Relaxed crystal structures

LaRhGe3 (I4mm), relaxed in r2SCAN:
{"group": "I4mm", "cell": {"a": 4.44, "c": 10.072}, "sites": [["La", "2a", 0, 0, 0], ["Rh", "2a", 0, 0, 0.3404], ["Ge", "2a", 0, 0, 0.5799], ["Ge", "4b", 0, 0.5, 0.238]]}

LaIrGe3 (I4mm), relaxed in r2SCAN:
{"group": "I4mm", "cell": {"a": 4.451, "c": 10.093}, "sites": [["La", "2a", 0, 0, 0], ["Ir", "2a", 0, 0, 0.3397], ["Ge", "2a", 0, 0, 0.5781], ["Ge", "4b", 0, 0.5, 0.2365]]}

CaIrGe3 (I4mm), relaxed in r2SCAN:
{"group": "I4mm", "cell": {"a": 4.413, "c": 10.003}, "sites": [["Ca", "2a", 0, 0, 0], ["Ir", "2a", 0, 0, 0.3512], ["Ge", "2a", 0, 0, 0.5877], ["Ge", "4b", 0, 0.5, 0.245]]}

NaPtGe3 (I4mm), relaxed in r2SCAN:
{"group": "I4mm", "cell": {"a": 4.393, "c": 10.287}, "sites": [["Na", "2a", 0, 0, 0], ["Pt", "2a", 0, 0, 0.3711], ["Ge", "2a", 0, 0, 0.6082], ["Ge", "4b", 0, 0.5, 0.2551]]}

BaIrGe3 (I4mm), relaxed in r2SCAN:
{"group": "I4mm", "cell": {"a": 4.564, "c": 10.233}, "sites": [["Ba", "2a", 0, 0, 0], ["Ir", "2a", 0, 0, 0.3482], ["Ge", "2a", 0, 0, 0.5882], ["Ge", "4b", 0, 0.5, 0.2474]]}

BaOsGe3 (I4mm), relaxed in r2SCAN:
{"group": "I4mm", "cell": {"a": 4.598, "c": 10.265}, "sites": [["Ba", "2a", 0, 0, 0], ["Os", "2a", 0, 0, 0.3457], ["Ge", "2a", 0, 0, 0.5781], ["Ge", "4b", 0, 0.5, 0.2492]]}

YOsGe3 (I4mm), relaxed in LDA:
{"group": "I4mm", "cell": {"a": 4.3, "c": 9.962}, "sites": [["Y", "2a", 0, 0, 0], ["Os", "2a", 0, 0, 0.3418], ["Ge", "2a", 0, 0, 0.5746], ["Ge", "4b", 0, 0.5, 0.2361]]}

LaPtGe3 (I4mm), relaxed in r2SCAN:
{"group": "I4mm", "cell": {"a": 4.541, "c": 9.85}, "sites": [["La", "2a", 0, 0, 0], ["Pt", "2a", 0, 0, 0.3452], ["Ge", "2a", 0, 0, 0.5956], ["Ge", "4b", 0, 0.5, 0.2385]]}

SrIrGe3 (I4mm), relaxed in r2SCAN:
{"group": "I4mm", "cell": {"a": 4.48, "c": 10.096}, "sites": [["Sr", "2a", 0, 0, 0], ["Ir", "2a", 0, 0, 0.3499], ["Ge", "2a", 0, 0, 0.5879], ["Ge", "4b", 0, 0.5, 0.2462]]}
